Relaxed structures from a DFT study of a free-standing (001) film of 12 cation layers cut from polar orthorhombic (Pca21) ZrO2; polar axis c, 1×2 cell, with 1 × (O²⁻ added on the positive face and O²⁻ taken off on the negative face) per 53 Å² cell

They can include metastable forms, forms that only their symmetry keeps from distorting, and reference structures, such as a clean host or a free molecule. Many lattices were held, and may come from another functional. Learned potentials proposed many of the starting structures, and made any amorphous part.

A film (96 O and 48 Zr atoms), relaxed in r2SCAN+rVV10:
144
Lattice="5.0622 0 0 0 10.5463 0 0 0 44.4" pbc="T T F"
O 2.292 0.925 6.994
O 1.985 4.031 7.044
O 5.033 9.147 7.381
O 4.646 6.258 7.825
Zr 2.999 2.495 7.929
O 4.848 1.798 8.128
Zr 0.947 0.139 8.178
Zr 1.201 5.229 8.367
Zr 3.998 8.022 8.59
O 2.293 6.7 9.332
O 2.488 9.336 9.318
O 2.627 3.974 9.525
O 2.134 1.423 9.569
O 0.044 9.78 10.021
O 0.243 4.55 10.09
O 4.668 7.252 10.356
Zr 3.532 0.305 10.809
Zr 3.585 5.421 10.758
Zr 1.378 8.187 10.806
Zr 1.251 2.861 10.919
O 4.456 2.071 10.954
O 2.287 6.687 11.981
O 2.71 9.321 11.987
O 2.135 1.347 12.119
O 2.663 4.064 12.06
O 4.634 5.908 12.676
O 0.406 8.592 12.677
O 4.525 0.521 12.941
O 0.436 3.349 12.898
Zr 3.73 2.431 13.278
Zr 3.73 7.736 13.295
Zr 1.333 5.157 13.395
Zr 1.308 10.387 13.416
O 2.331 1.269 14.622
O 2.799 3.894 14.589
O 2.379 6.541 14.584
O 2.75 9.145 14.574
O 4.741 7.232 15.144
O 4.702 1.985 15.244
O 0.461 4.653 15.298
O 0.43 9.868 15.304
Zr 3.732 0.196 15.846
Zr 1.395 2.816 15.854
Zr 3.739 5.438 15.86
Zr 1.395 8.07 15.878
O 2.36 1.403 17.142
O 2.779 4.039 17.143
O 2.379 6.671 17.131
O 2.783 9.311 17.131
O 4.73 5.97 17.737
O 4.716 0.68 17.751
O 0.42 3.316 17.762
O 0.428 8.576 17.763
Zr 3.747 2.47 18.399
Zr 1.387 5.103 18.395
Zr 3.747 7.75 18.406
Zr 1.389 10.383 18.391
O 2.361 1.234 19.68
O 2.768 3.872 19.681
O 2.363 6.509 19.675
O 2.766 9.148 19.68
O 4.721 1.953 20.284
O 0.406 4.591 20.279
O 4.721 7.226 20.284
O 0.404 9.862 20.277
Zr 3.742 0.166 20.936
Zr 1.388 2.802 20.934
Zr 3.74 5.438 20.936
Zr 1.387 8.077 20.934
O 2.362 1.403 22.22
O 2.764 4.04 22.22
O 2.361 6.677 22.218
O 2.764 9.313 22.221
O 4.724 0.687 22.817
O 0.403 3.324 22.814
O 4.721 5.961 22.817
O 0.402 8.598 22.814
Zr 3.741 2.472 23.473
Zr 1.385 5.109 23.473
Zr 3.739 7.747 23.474
Zr 1.386 10.382 23.475
O 2.363 1.233 24.757
O 2.764 3.871 24.756
O 2.361 6.509 24.758
O 2.764 9.143 24.764
O 0.401 4.586 25.35
O 4.723 1.948 25.354
O 4.724 7.226 25.351
O 0.402 9.859 25.355
Zr 3.74 0.164 26.013
Zr 1.388 2.802 26.008
Zr 3.738 5.44 26.009
Zr 1.384 8.075 26.017
O 2.364 1.403 27.294
O 2.764 4.043 27.294
O 2.36 6.68 27.297
O 2.764 9.317 27.307
O 4.727 0.684 27.899
O 0.403 3.326 27.88
O 4.722 5.971 27.883
O 0.402 8.604 27.904
Zr 3.742 2.475 28.545
Zr 1.376 5.112 28.545
Zr 3.739 7.748 28.556
Zr 1.391 10.384 28.562
O 2.37 1.239 29.824
O 2.761 3.877 29.83
O 2.354 6.515 29.834
O 2.77 9.141 29.855
O 4.735 1.94 30.411
O 0.38 4.589 30.403
O 4.727 7.238 30.436
O 0.433 9.865 30.49
Zr 3.759 0.171 31.077
Zr 1.388 2.829 31.069
Zr 3.708 5.443 31.104
Zr 1.391 8.049 31.118
O 2.394 1.411 32.338
O 2.728 4.05 32.395
O 2.355 6.696 32.369
O 2.791 9.323 32.401
O 0.363 3.313 32.902
O 4.715 5.996 32.913
O 4.743 0.684 32.994
O 0.424 8.635 33.145
Zr 3.751 2.496 33.649
Zr 1.46 10.446 33.55
Zr 1.251 5.05 33.719
Zr 3.731 7.708 33.68
O 2.349 1.273 34.832
O 2.304 6.473 34.843
O 2.707 3.846 34.905
O 2.683 9.214 35.037
O 4.795 1.851 35.532
O 0.254 4.517 35.543
O 4.695 7.119 35.462
Zr 1.325 7.979 36.124
Zr 3.683 0.294 36.196
Zr 1.582 2.77 36.296
Zr 3.452 5.436 36.265
O 0.263 9.69 36.467
O 2.477 6.997 37.321
O 2.513 1.284 37.384
O 2.517 4.129 37.406

A film (96 O and 48 Zr atoms), relaxed in r2SCAN+rVV10:
144
Lattice="5.0622 0 0 0 10.5463 0 0 0 44.4" pbc="T T F"
O 2.284 0.927 7.002
O 1.971 4.03 7.051
O 5.034 9.143 7.394
O 4.632 6.253 7.834
Zr 2.991 2.497 7.936
O 4.838 1.795 8.144
Zr 0.943 0.139 8.19
Zr 1.194 5.231 8.375
Zr 3.989 8.019 8.596
O 2.283 6.705 9.337
O 2.487 9.341 9.325
O 2.622 3.979 9.531
O 2.129 1.428 9.577
O 0.045 9.79 10.036
O 0.239 4.555 10.099
O 4.661 7.26 10.362
Zr 3.528 0.311 10.817
Zr 3.579 5.426 10.764
Zr 1.374 8.194 10.813
Zr 1.246 2.866 10.928
O 4.45 2.079 10.969
O 2.284 6.693 11.986
O 2.707 9.326 11.994
O 2.131 1.351 12.126
O 2.658 4.07 12.065
O 4.631 5.912 12.681
O 0.405 8.595 12.686
O 0.435 3.354 12.909
O 4.521 0.525 12.953
Zr 3.728 2.437 13.285
Zr 3.727 7.741 13.301
Zr 1.33 5.163 13.402
Zr 1.305 10.391 13.424
O 2.329 1.275 14.628
O 2.798 3.9 14.594
O 2.377 6.546 14.589
O 2.748 9.149 14.58
O 4.74 7.237 15.15
O 4.699 1.991 15.252
O 0.461 4.659 15.306
O 0.431 9.873 15.313
Zr 3.731 0.201 15.851
Zr 1.394 2.82 15.859
Zr 3.738 5.442 15.866
Zr 1.393 8.074 15.885
O 2.359 1.406 17.147
O 2.779 4.042 17.147
O 2.379 6.674 17.136
O 2.784 9.315 17.136
O 4.729 5.973 17.743
O 4.715 0.682 17.757
O 0.42 3.319 17.768
O 0.429 8.578 17.77
Zr 3.747 2.473 18.403
Zr 1.387 5.106 18.4
Zr 3.747 7.753 18.411
Zr 1.389 10.386 18.396
O 2.361 1.238 19.684
O 2.769 3.876 19.685
O 2.364 6.513 19.679
O 2.767 9.152 19.684
O 4.721 1.957 20.289
O 0.408 4.595 20.284
O 4.72 7.23 20.289
O 0.406 9.865 20.283
Zr 3.743 0.169 20.939
Zr 1.389 2.805 20.938
Zr 3.741 5.44 20.94
Zr 1.388 8.08 20.938
O 2.363 1.406 22.223
O 2.766 4.042 22.222
O 2.362 6.678 22.221
O 2.767 9.315 22.224
O 4.725 0.689 22.821
O 0.405 3.326 22.818
O 4.723 5.962 22.821
O 0.406 8.599 22.818
Zr 3.743 2.474 23.476
Zr 1.387 5.111 23.476
Zr 3.742 7.748 23.476
Zr 1.387 10.384 23.478
O 2.365 1.235 24.76
O 2.768 3.873 24.758
O 2.364 6.51 24.758
O 2.768 9.146 24.766
O 4.725 1.95 25.356
O 0.406 4.588 25.356
O 4.727 7.226 25.353
O 0.406 9.861 25.358
Zr 3.742 0.166 26.015
Zr 1.391 2.801 26.011
Zr 3.741 5.441 26.011
Zr 1.388 8.076 26.016
O 2.367 1.403 27.296
O 2.769 4.041 27.294
O 2.365 6.68 27.294
O 2.768 9.316 27.31
O 4.731 0.687 27.897
O 0.408 3.321 27.888
O 4.725 5.969 27.888
O 0.406 8.6 27.899
Zr 3.746 2.472 28.548
Zr 1.383 5.111 28.545
Zr 3.742 7.749 28.555
Zr 1.386 10.38 28.562
O 2.369 1.233 29.825
O 2.769 3.875 29.825
O 2.362 6.514 29.826
O 2.771 9.144 29.86
O 4.723 1.942 30.442
O 0.395 4.586 30.405
O 4.731 7.236 30.437
O 0.412 9.863 30.468
Zr 3.735 0.161 31.099
Zr 1.398 2.807 31.064
Zr 3.725 5.445 31.084
Zr 1.399 8.063 31.112
O 2.375 1.405 32.347
O 2.755 4.045 32.373
O 2.376 6.685 32.358
O 2.781 9.324 32.424
O 0.404 3.319 32.912
O 4.733 5.972 32.922
O 4.732 0.673 33.027
O 0.452 8.594 33.06
Zr 3.756 2.515 33.581
Zr 3.77 7.724 33.636
Zr 1.294 5.055 33.688
Zr 1.393 10.391 33.675
O 2.428 1.303 34.815
O 2.369 6.484 34.823
O 2.773 3.871 34.885
O 2.86 9.174 35.007
O 4.853 1.958 35.528
O 4.759 7.146 35.476
O 0.346 4.571 35.569
O 0.498 9.844 35.729
Zr 3.777 0.345 36.044
Zr 1.441 7.944 36.021
Zr 3.551 5.432 36.238
Zr 1.669 2.784 36.288
O 2.605 1.239 37.333
O 2.548 7.023 37.298
O 2.631 4.125 37.398

A film (96 O and 48 Zr atoms), relaxed in r2SCAN+rVV10:
144
Lattice="5.0622 0 0 0 10.5463 0 0 0 44.5" pbc="T T F"
O 2.403 4.465 7.015
O 2.266 1.237 7.16
O 5.006 9.583 7.616
O 4.867 6.584 7.792
Zr 3.214 2.894 7.866
O 0.051 3.379 7.858
Zr 1.048 5.114 8.283
Zr 1.208 0.296 8.503
Zr 4.124 8.16 8.7
O 2.563 9.475 9.424
O 2.594 4.074 9.54
O 2.342 6.768 9.453
O 2.634 1.6 9.651
O 0.108 1.506 9.931
O 0.107 9.525 10.15
O 0.253 4.553 10.311
O 4.704 7.183 10.484
Zr 3.718 0.299 10.836
Zr 1.374 2.862 10.84
Zr 3.586 5.471 10.809
Zr 1.452 8.103 10.867
O 2.333 1.382 12.144
O 2.749 4.008 12.119
O 2.28 6.627 12.116
O 2.768 9.295 12.059
O 4.722 0.709 12.681
O 0.38 3.286 12.752
O 0.438 8.589 12.83
O 4.622 5.906 12.86
Zr 3.706 2.48 13.425
Zr 1.322 5.095 13.401
Zr 3.747 7.726 13.376
Zr 1.379 10.381 13.401
O 2.769 9.158 14.647
O 2.347 1.236 14.687
O 2.724 3.877 14.677
O 2.315 6.522 14.663
O 4.698 1.953 15.277
O 0.376 4.586 15.301
O 4.676 7.248 15.303
O 0.405 9.889 15.289
Zr 3.723 0.16 15.942
Zr 1.361 2.801 15.948
Zr 3.703 5.452 15.919
Zr 1.368 8.081 15.91
O 2.341 1.401 17.221
O 2.743 4.042 17.214
O 2.329 6.678 17.207
O 2.739 9.308 17.205
O 4.699 0.688 17.819
O 0.385 3.316 17.824
O 4.69 5.955 17.814
O 0.379 8.598 17.807
Zr 3.714 2.475 18.477
Zr 1.358 5.112 18.468
Zr 3.718 7.743 18.462
Zr 1.362 10.377 18.469
O 2.336 1.234 19.757
O 2.738 3.873 19.755
O 2.336 6.508 19.752
O 2.741 9.143 19.751
O 4.7 7.224 20.346
O 4.696 1.952 20.356
O 0.377 4.587 20.352
O 0.378 9.86 20.35
Zr 3.715 0.165 21.011
Zr 1.362 2.802 21.011
Zr 3.715 5.44 21.008
Zr 1.362 8.075 21.008
O 2.337 1.404 22.297
O 2.739 4.041 22.295
O 2.337 6.678 22.294
O 2.739 9.314 22.296
O 4.699 0.688 22.892
O 0.377 3.324 22.892
O 4.698 5.963 22.89
O 0.376 8.598 22.888
Zr 1.36 5.11 23.549
Zr 3.715 2.473 23.551
Zr 3.714 7.747 23.551
Zr 1.36 10.381 23.552
O 2.337 1.233 24.835
O 2.739 3.871 24.834
O 2.335 6.508 24.836
O 2.738 9.143 24.841
O 4.697 1.947 25.433
O 0.375 4.586 25.428
O 4.7 7.225 25.429
O 0.376 9.858 25.433
Zr 3.714 0.163 26.092
Zr 1.362 2.801 26.087
Zr 3.713 5.44 26.089
Zr 1.359 8.075 26.096
O 2.337 1.401 27.373
O 2.738 4.041 27.373
O 2.335 6.678 27.377
O 2.738 9.314 27.386
O 4.701 0.68 27.978
O 0.378 3.323 27.958
O 4.697 5.967 27.962
O 0.376 8.6 27.983
Zr 3.717 2.472 28.622
Zr 1.351 5.109 28.624
Zr 3.714 7.744 28.637
Zr 1.366 10.38 28.642
O 2.345 1.234 29.902
O 2.737 3.873 29.909
O 2.329 6.509 29.915
O 2.744 9.136 29.935
O 4.711 1.934 30.488
O 0.355 4.582 30.481
O 4.702 7.232 30.517
O 0.409 9.858 30.569
Zr 1.364 2.822 31.145
Zr 3.735 0.165 31.153
Zr 3.683 5.436 31.184
Zr 1.367 8.041 31.201
O 2.369 1.402 32.416
O 2.331 6.686 32.45
O 2.704 4.041 32.474
O 2.768 9.314 32.479
O 0.338 3.3 32.979
O 4.692 5.984 32.992
O 4.718 0.672 33.069
O 0.401 8.623 33.223
Zr 1.436 10.435 33.626
Zr 3.727 2.483 33.728
Zr 1.227 5.035 33.797
Zr 3.708 7.694 33.761
O 2.327 1.257 34.911
O 2.281 6.456 34.922
O 2.681 3.828 34.985
O 2.659 9.198 35.115
O 4.672 7.103 35.541
O 4.773 1.832 35.609
O 0.228 4.499 35.62
Zr 1.302 7.963 36.203
Zr 3.661 0.274 36.273
Zr 3.429 5.419 36.342
Zr 1.559 2.75 36.378
O 0.239 9.672 36.548
O 2.454 6.98 37.399
O 2.491 1.264 37.464
O 2.491 4.113 37.485

A film (96 O and 48 Zr atoms), relaxed in r2SCAN+rVV10:
144
Lattice="5.0622 0 0 0 10.5463 0 0 0 44.4" pbc="T T F"
O 3.06 1.336 7.018
O 2.727 8.798 7.022
O 4.949 6.4 7.525
O 0.483 3.453 7.707
Zr 2.019 10.382 7.937
O 0.166 9.692 8.169
Zr 3.879 2.516 8.332
Zr 4.051 8.035 8.255
Zr 1.138 5.208 8.417
O 2.823 4.027 9.262
O 2.465 6.679 9.297
O 2.448 1.326 9.506
O 2.869 9.337 9.573
O 4.833 1.914 10.075
O 0.413 4.674 10.199
O 4.816 7.35 10.214
Zr 1.494 2.791 10.734
Zr 3.686 5.589 10.74
Zr 1.484 8.215 10.831
Zr 3.818 0.217 10.924
O 0.634 10.037 11.004
O 2.771 4.081 11.924
O 2.42 1.456 12.035
O 2.343 6.686 11.967
O 2.929 9.266 12.111
O 0.426 3.293 12.588
O 4.659 5.945 12.638
O 4.617 0.725 12.912
O 0.557 8.436 12.958
Zr 1.342 5.117 13.262
Zr 1.336 10.358 13.264
Zr 3.744 2.547 13.369
Zr 3.76 7.747 13.378
O 2.682 3.916 14.545
O 2.323 6.517 14.545
O 2.265 1.278 14.561
O 2.75 9.189 14.598
O 0.32 4.594 15.099
O 0.381 9.915 15.239
O 4.604 2.037 15.272
O 4.64 7.237 15.273
Zr 3.675 0.19 15.821
Zr 1.332 2.809 15.836
Zr 3.677 5.443 15.849
Zr 1.34 8.116 15.812
O 2.292 1.408 17.113
O 2.689 4.042 17.098
O 2.285 6.683 17.099
O 2.714 9.321 17.113
O 4.651 0.689 17.734
O 0.341 3.341 17.707
O 4.641 5.945 17.732
O 0.357 8.592 17.723
Zr 3.683 2.473 18.365
Zr 1.323 5.121 18.377
Zr 3.68 7.755 18.359
Zr 1.322 10.383 18.366
O 2.706 3.88 19.643
O 2.303 6.518 19.648
O 2.3 1.242 19.651
O 2.709 9.15 19.651
O 4.661 1.964 20.249
O 4.664 7.233 20.245
O 0.35 4.597 20.255
O 0.348 9.87 20.254
Zr 3.681 0.172 20.903
Zr 1.33 2.807 20.905
Zr 3.682 5.448 20.903
Zr 1.327 8.083 20.904
O 2.304 1.41 22.19
O 2.708 4.047 22.186
O 2.303 6.683 22.188
O 2.707 9.321 22.192
O 4.666 0.695 22.786
O 0.347 3.33 22.787
O 4.664 5.969 22.785
O 0.345 8.604 22.787
Zr 3.683 2.479 23.444
Zr 1.328 5.116 23.442
Zr 3.681 7.754 23.445
Zr 1.327 10.389 23.445
O 2.305 1.241 24.728
O 2.707 3.879 24.726
O 2.303 6.516 24.729
O 2.706 9.151 24.735
O 4.665 1.957 25.327
O 0.344 4.596 25.322
O 4.666 7.235 25.324
O 0.344 9.868 25.328
Zr 3.682 0.173 25.986
Zr 1.33 2.811 25.981
Zr 3.681 5.449 25.982
Zr 1.326 8.084 25.989
O 2.306 1.412 27.267
O 2.707 4.052 27.266
O 2.303 6.689 27.27
O 2.707 9.326 27.28
O 4.67 0.694 27.874
O 0.347 3.336 27.855
O 4.665 5.98 27.857
O 0.346 8.614 27.877
Zr 3.685 2.485 28.519
Zr 1.32 5.123 28.519
Zr 3.683 7.758 28.529
Zr 1.335 10.394 28.535
O 2.315 1.251 29.798
O 2.707 3.89 29.804
O 2.299 6.527 29.808
O 2.715 9.153 29.829
O 4.679 1.955 30.387
O 0.326 4.603 30.377
O 4.672 7.252 30.41
O 0.379 9.879 30.464
Zr 1.334 2.844 31.043
Zr 3.705 0.185 31.051
Zr 3.654 5.458 31.078
Zr 1.337 8.063 31.093
O 2.34 1.426 32.312
O 2.303 6.711 32.345
O 2.675 4.066 32.368
O 2.738 9.339 32.375
O 0.311 3.33 32.878
O 4.663 6.012 32.888
O 4.69 0.699 32.969
O 0.373 8.651 33.117
Zr 1.408 10.462 33.525
Zr 3.698 2.513 33.622
Zr 1.201 5.069 33.693
Zr 3.68 7.725 33.656
O 2.298 1.291 34.807
O 2.254 6.49 34.819
O 2.658 3.864 34.879
O 2.633 9.231 35.011
O 4.646 7.137 35.436
O 4.745 1.87 35.505
O 0.206 4.536 35.52
Zr 1.277 7.996 36.1
Zr 3.634 0.313 36.168
Zr 3.405 5.452 36.238
Zr 1.533 2.789 36.272
O 0.214 9.708 36.438
O 2.43 7.014 37.296
O 2.465 1.302 37.359
O 2.469 4.147 37.382

A film (96 O and 48 Zr atoms), relaxed in r2SCAN+rVV10:
144
Lattice="5.0622 0 0 0 10.5463 0 0 0 44.4" pbc="T T F"
O 2.785 8.88 6.996
O 3.09 1.437 7.052
O 0.037 6.547 7.386
O 0.433 3.658 7.819
Zr 2.078 10.447 7.935
O 0.229 9.748 8.132
Zr 4.127 8.089 8.181
Zr 3.879 2.632 8.375
Zr 1.08 5.42 8.586
O 2.786 4.103 9.335
O 2.586 6.739 9.318
O 2.453 1.376 9.533
O 2.944 9.37 9.574
O 5.028 7.185 10.027
O 4.837 1.95 10.096
O 0.408 4.652 10.351
Zr 1.495 2.82 10.766
Zr 3.7 5.589 10.805
Zr 1.546 8.248 10.812
Zr 3.83 0.258 10.926
O 0.624 10.018 10.958
O 2.791 4.088 11.985
O 2.37 6.72 11.99
O 2.418 1.462 12.067
O 2.944 9.29 12.123
O 0.444 3.304 12.676
O 4.674 5.989 12.679
O 4.645 0.746 12.905
O 0.555 8.464 12.942
Zr 1.349 5.131 13.3
Zr 1.35 10.373 13.282
Zr 3.747 2.553 13.402
Zr 3.772 7.783 13.418
O 2.281 1.288 14.595
O 2.7 3.935 14.588
O 2.331 6.538 14.577
O 2.749 9.21 14.627
O 0.338 4.621 15.148
O 0.379 9.923 15.25
O 4.619 2.046 15.305
O 4.65 7.259 15.306
Zr 3.686 0.207 15.86
Zr 1.343 2.827 15.867
Zr 3.686 5.461 15.881
Zr 1.349 8.134 15.851
O 2.302 1.426 17.149
O 2.703 4.059 17.136
O 2.297 6.699 17.135
O 2.722 9.338 17.148
O 0.353 3.355 17.742
O 4.663 0.703 17.768
O 4.655 5.962 17.767
O 0.365 8.613 17.755
Zr 3.695 2.488 18.401
Zr 1.335 5.134 18.411
Zr 3.693 7.767 18.395
Zr 1.334 10.399 18.406
O 2.315 1.254 19.687
O 2.719 3.892 19.679
O 2.317 6.53 19.683
O 2.722 9.163 19.686
O 4.676 1.973 20.283
O 0.363 4.606 20.29
O 4.678 7.243 20.28
O 0.362 9.88 20.29
Zr 3.695 0.182 20.939
Zr 1.345 2.816 20.941
Zr 3.696 5.456 20.937
Zr 1.342 8.091 20.94
O 2.32 1.417 22.225
O 2.725 4.054 22.22
O 2.319 6.69 22.222
O 2.724 9.328 22.226
O 4.683 0.703 22.818
O 0.364 3.337 22.821
O 4.682 5.976 22.818
O 0.362 8.611 22.821
Zr 3.7 2.485 23.477
Zr 1.345 5.122 23.475
Zr 3.698 7.759 23.477
Zr 1.344 10.395 23.479
O 2.323 1.246 24.762
O 2.724 3.884 24.758
O 2.322 6.521 24.759
O 2.724 9.157 24.768
O 4.683 1.962 25.357
O 0.363 4.6 25.356
O 4.685 7.238 25.354
O 0.362 9.874 25.359
Zr 3.699 0.177 26.018
Zr 1.349 2.812 26.012
Zr 3.699 5.452 26.011
Zr 1.345 8.087 26.018
O 2.325 1.416 27.298
O 2.727 4.053 27.294
O 2.323 6.692 27.295
O 2.726 9.329 27.312
O 4.689 0.701 27.9
O 0.366 3.336 27.888
O 4.683 5.983 27.889
O 0.364 8.615 27.9
Zr 3.704 2.486 28.549
Zr 1.342 5.124 28.545
Zr 3.701 7.762 28.556
Zr 1.345 10.394 28.565
O 2.33 1.249 29.828
O 2.729 3.89 29.826
O 2.322 6.53 29.827
O 2.73 9.159 29.862
O 4.684 1.961 30.444
O 0.355 4.603 30.405
O 4.692 7.254 30.438
O 0.372 9.88 30.47
Zr 3.697 0.179 31.101
Zr 1.359 2.825 31.068
Zr 3.687 5.462 31.083
Zr 1.361 8.08 31.115
O 2.338 1.426 32.352
O 2.718 4.066 32.376
O 2.338 6.705 32.36
O 2.743 9.345 32.426
O 0.368 3.342 32.916
O 4.698 5.994 32.921
O 4.695 0.696 33.032
O 0.416 8.617 33.064
Zr 3.72 2.539 33.585
Zr 3.735 7.745 33.635
Zr 1.257 5.08 33.693
Zr 1.357 10.416 33.679
O 2.392 1.327 34.82
O 2.335 6.506 34.826
O 2.736 3.894 34.889
O 2.826 9.199 35.007
O 4.818 1.982 35.531
O 4.725 7.17 35.474
O 0.31 4.595 35.575
O 0.464 9.87 35.736
Zr 3.741 0.369 36.049
Zr 1.405 7.97 36.019
Zr 3.514 5.456 36.243
Zr 1.634 2.807 36.294
O 2.571 1.264 37.338
O 2.512 7.051 37.298
O 2.595 4.149 37.404

A film (96 O and 48 Zr atoms), relaxed in r2SCAN+rVV10:
144
Lattice="5.0622 0 0 0 10.5463 0 0 0 44.3" pbc="T T F"
O 2.214 1.377 6.978
O 0.497 8.794 7.428
O 0.046 3.487 7.604
O 4.419 6.217 7.885
Zr 1.237 0.023 8.098
Zr 3.496 2.369 8.153
O 4.444 0.648 8.302
Zr 0.877 5.088 8.375
Zr 4.14 8.081 8.569
O 2.55 3.964 9.242
O 2.171 6.67 9.342
O 2.641 9.326 9.252
O 2.096 1.329 9.551
O 0.211 9.637 10.029
O 0.268 4.668 10.224
O 4.47 2.167 10.349
O 4.601 7.261 10.381
Zr 3.687 0.28 10.616
Zr 3.483 5.473 10.631
Zr 1.436 8.13 10.74
Zr 1.268 2.805 10.798
O 2.677 4.044 11.91
O 2.76 9.321 11.885
O 2.291 1.385 12.014
O 2.277 6.642 11.962
O 4.69 0.647 12.565
O 0.413 3.294 12.715
O 4.601 5.89 12.686
O 0.456 8.567 12.677
Zr 3.706 2.45 13.22
Zr 3.755 7.727 13.215
Zr 1.311 5.125 13.274
Zr 1.365 10.386 13.257
O 2.355 1.24 14.524
O 2.755 3.878 14.487
O 2.333 6.53 14.504
O 2.778 9.154 14.482
O 4.704 1.952 15.106
O 4.695 7.242 15.123
O 0.419 9.885 15.146
O 0.414 4.612 15.179
Zr 3.731 0.165 15.776
Zr 1.374 2.8 15.765
Zr 3.713 5.446 15.758
Zr 1.38 8.08 15.754
O 2.756 4.035 17.04
O 2.343 6.672 17.041
O 2.752 9.306 17.041
O 2.347 1.399 17.051
O 0.392 8.589 17.648
O 4.704 0.682 17.654
O 0.397 3.308 17.656
O 4.697 5.953 17.653
Zr 3.724 2.472 18.307
Zr 1.366 5.104 18.296
Zr 3.727 7.74 18.302
Zr 1.37 10.376 18.302
O 2.343 1.231 19.589
O 2.745 3.869 19.585
O 2.341 6.504 19.584
O 2.748 9.141 19.585
O 4.702 1.948 20.189
O 0.383 4.583 20.182
O 4.703 7.222 20.184
O 0.385 9.857 20.183
Zr 3.722 0.162 20.843
Zr 1.368 2.799 20.841
Zr 3.721 5.436 20.84
Zr 1.368 8.071 20.841
O 2.343 1.4 22.128
O 2.745 4.038 22.126
O 2.343 6.674 22.127
O 2.745 9.31 22.129
O 4.705 0.684 22.725
O 0.383 3.321 22.723
O 4.704 5.959 22.723
O 0.383 8.594 22.722
Zr 3.721 2.469 23.383
Zr 1.366 5.106 23.382
Zr 3.721 7.743 23.383
Zr 1.366 10.378 23.384
O 2.343 1.229 24.668
O 2.745 3.867 24.666
O 2.341 6.504 24.669
O 2.744 9.139 24.674
O 4.704 1.943 25.266
O 0.381 4.582 25.261
O 4.705 7.22 25.263
O 0.382 9.854 25.267
Zr 3.72 0.159 25.926
Zr 1.368 2.797 25.921
Zr 3.719 5.436 25.923
Zr 1.365 8.071 25.929
O 2.343 1.397 27.207
O 2.744 4.036 27.207
O 2.34 6.674 27.211
O 2.743 9.31 27.22
O 4.707 0.675 27.813
O 0.383 3.318 27.793
O 4.702 5.962 27.797
O 0.382 8.596 27.818
Zr 3.722 2.467 28.458
Zr 1.356 5.105 28.46
Zr 3.719 7.74 28.471
Zr 1.371 10.376 28.476
O 2.35 1.23 29.738
O 2.742 3.868 29.745
O 2.334 6.505 29.75
O 2.75 9.132 29.769
O 4.716 1.928 30.323
O 0.36 4.577 30.317
O 4.706 7.226 30.352
O 0.414 9.853 30.405
Zr 3.74 0.16 30.99
Zr 1.369 2.817 30.981
Zr 3.687 5.431 31.021
Zr 1.372 8.035 31.033
O 2.375 1.397 32.253
O 2.708 4.036 32.311
O 2.336 6.682 32.285
O 2.773 9.308 32.315
O 0.341 3.294 32.816
O 4.696 5.978 32.828
O 4.724 0.667 32.906
O 0.403 8.618 33.062
Zr 1.441 10.428 33.461
Zr 3.732 2.477 33.568
Zr 1.229 5.029 33.637
Zr 3.711 7.687 33.597
O 2.332 1.249 34.748
O 2.683 3.821 34.822
O 2.284 6.449 34.76
O 2.658 9.191 34.956
O 4.777 1.819 35.45
O 4.675 7.094 35.377
O 0.23 4.489 35.456
Zr 1.303 7.955 36.045
Zr 3.663 0.264 36.116
Zr 1.561 2.741 36.213
Zr 3.43 5.412 36.182
O 0.234 9.656 36.408
O 2.456 6.97 37.239
O 2.489 1.255 37.301
O 2.493 4.103 37.322
